Relaxed crystal structures

CrV(P2O7)2 (P1), relaxed in r2SCAN+U+rVV10:
{"group": "P1", "cell": {"a": 4.76, "b": 6.939, "c": 7.808, "alpha": 89.54, "beta": 89.24, "gamma": 73.52}, "sites": [["Cr", "1a", -0.0048, 0.0012, 0.0019], ["V", "1a", 0.4299, 0.5425, 0.5015], ["P", "1a", 0.4426, 0.1637, 0.7674], ["P", "1a", 0.609, 0.7659, 0.18], ["P", "1a", 0.8182, 0.7776, 0.6884], ["P", "1a", 0.9918, 0.3759, 0.2639], ["O", "1a", 0.0606, 0.7153, 0.5525], ["O", "1a", 0.0831, 0.1839, 0.1687], ["O", "1a", 0.1625, 0.1123, 0.8036], ["O", "1a", 0.2594, 0.4385, 0.3208], ["O", "1a", 0.3727, 0.809, 0.0499], ["O", "1a", 0.3791, 0.3534, 0.6515], ["O", "1a", 0.4858, 0.7411, 0.3622], ["O", "1a", 0.6139, 0.6419, 0.6781], ["O", "1a", 0.6193, 0.1813, 0.9211], ["O", "1a", 0.6358, -0.0017, 0.6355], ["O", "1a", 0.7918, 0.3765, 0.4223], ["O", "1a", 0.7985, 0.9045, 0.1923], ["O", "1a", 0.8093, 0.5425, 0.1374], ["O", "1a", 0.9326, 0.7805, 0.865]]}

Cr3(PO4)2 (P21/c), relaxed in r2SCAN+U+rVV10:
{"group": "P2_1/c", "cell": {"a": 4.945, "b": 9.473, "c": 8.06, "beta": 126.73}, "sites": [["Cr", "2a", 0, 0, 0], ["Cr", "4e", 0.2037, 0.121, 0.6505], ["P", "4e", 0.3425, 0.6824, 0.3498], ["O", "4e", 0.0948, 0.5851, 0.1628], ["O", "4e", 0.2191, 0.6676, 0.818], ["O", "4e", 0.3115, 0.1769, 0.115], ["O", "4e", 0.3846, 0.6159, 0.5405]]}

CrO2 (Pnma), relaxed in r2SCAN+U+rVV10:
{"group": "Pnma", "cell": {"a": 9.217, "b": 2.923, "c": 4.56}, "sites": [["Cr", "4c", 0.1375, 0.25, -0.0056], ["O", "4c", 0.2815, 0.25, 0.7106], ["O", "4c", 0.4593, 0.25, 0.3012]]}

CrO2 (Pnma), relaxed in r2SCANh:
{"group": "Pnma", "cell": {"a": 9.057, "b": 2.942, "c": 4.656}, "sites": [["Cr", "4c", 0.1395, 0.25, 0.0121], ["O", "4c", 0.2801, 0.25, 0.7237], ["O", "4c", 0.4567, 0.25, 0.3152]]}

CrVO4 (C2/m), relaxed in r2SCAN+U+rVV10:
{"group": "C2/m", "cell": {"a": 9.772, "b": 8.82, "c": 6.81, "beta": 107.45}, "sites": [["Cr", "4g", 0, 0.1795, 0], ["Cr", "4i", 0.2023, 0, 0.357], ["V", "4h", 0, 0.2509, 0.5], ["V", "4i", 0.2738, 0, 0.8981], ["O", "4i", 0.1394, 0, 0.0408], ["O", "4i", 0.2057, 0, 0.639], ["O", "8j", 0.0454, 0.1529, 0.299], ["O", "8j", 0.135, 0.3398, 0.0275], ["O", "8j", 0.1452, 0.3531, 0.6115]]}

Cr5(PO4)4 (P-1), relaxed in r2SCAN+U+rVV10:
{"group": "P-1", "cell": {"a": 5.083, "b": 7.883, "c": 8.055, "alpha": 112.13, "beta": 92.19, "gamma": 98.3}, "sites": [["Cr", "1a", 0, 0, 0], ["Cr", "2i", 0.111, 0.257, 0.7662], ["Cr", "2i", 0.3738, 0.5878, 0.3509], ["P", "2i", 0.1286, 0.1926, 0.4174], ["P", "2i", 0.3616, 0.6938, 0.9686], ["O", "2i", 0.046, 0.0016, 0.2624], ["O", "2i", 0.0974, 0.7505, 0.4579], ["O", "2i", 0.1986, 0.6547, 0.1125], ["O", "2i", 0.2695, 0.8384, 0.9126], ["O", "2i", 0.2328, 0.3346, 0.3438], ["O", "2i", 0.3361, 0.1754, 0.5582], ["O", "2i", 0.3212, 0.5047, 0.7984], ["O", "2i", 0.339, 0.2552, 0.9643]]}

CrP2O7 (P21), relaxed in r2SCAN+U+rVV10:
{"group": "P2_1", "cell": {"a": 4.701, "b": 7.803, "c": 6.904, "beta": 106.92}, "sites": [["Cr", "2a", 0.2216, 0, 0.2278], ["P", "2a", 0.2217, 0.7352, 0.6036], ["P", "2a", 0.3922, 0.3169, 0.0054], ["O", "2a", 0.0482, 0.1863, 0.3298], ["O", "2a", 0.1317, 0.8365, 0.4116], ["O", "2a", 0.1514, 0.4527, 0.9546], ["O", "2a", 0.2775, 0.1371, 0.0109], ["O", "2a", 0.408, 0.8206, 0.1345], ["O", "2a", 0.4136, 0.8647, 0.7711], ["O", "2a", 0.4141, 0.577, 0.5969]]}

CrP3O9 (Cc), relaxed in r2SCAN+U+rVV10:
{"group": "Cc", "cell": {"a": 12.974, "b": 6.407, "c": 9.305, "beta": 126.68}, "sites": [["Cr", "4a", 0, 0.2378, 0], ["P", "4a", 0.1352, 0.1028, 0.8205], ["P", "4a", 0.2422, 0.4499, 0.7347], ["P", "4a", 0.3625, 0.085, 0.6766], ["O", "4a", 0.0246, 0.1125, 0.83], ["O", "4a", 0.1204, 0.0366, 0.1815], ["O", "4a", 0.1529, 0.4044, 0.0868], ["O", "4a", 0.1621, 0.3306, 0.7865], ["O", "4a", 0.2665, 0.0559, 0.0083], ["O", "4a", 0.276, 0.2813, 0.6436], ["O", "4a", 0.358, 0.4641, 0.4043], ["O", "4a", 0.3962, 0.0277, 0.3396], ["O", "4a", 0.4702, 0.151, 0.6712]]}

Cr2O(PO4) (C2/c), relaxed in r2SCAN+U+rVV10:
{"group": "C2/c", "cell": {"a": 7.371, "b": 8.035, "c": 6.946, "beta": 120.35}, "sites": [["Cr", "4a", 0, 0, 0], ["Cr", "4c", 0.25, 0.25, 0], ["P", "4e", 0, 0.4022, 0.25], ["O", "4e", 0, 0.864, 0.25], ["O", "8f", 0.0455, 0.2906, 0.1025], ["O", "8f", 0.1905, 0.4802, 0.8776]]}

CrPO4 (Cmcm), relaxed in r2SCAN+U+rVV10:
{"group": "Cmcm", "cell": {"a": 5.183, "b": 7.745, "c": 6.094}, "sites": [["Cr", "4a", 0, 0, 0], ["P", "4c", 0, 0.351, 0.25], ["O", "8f", 0, 0.2474, 0.041], ["O", "8g", 0.2453, 0.4717, 0.25]]}

CrVO3 (R3c), relaxed in r2SCAN+U+rVV10:
{"group": "R3c", "cell": {"a": 4.979, "c": 13.763}, "sites": [["Cr", "6a", 0, 0, 0], ["V", "6a", 0, 0, 0.1975], ["O", "18b", 0.0054, 0.3097, 0.0968]]}
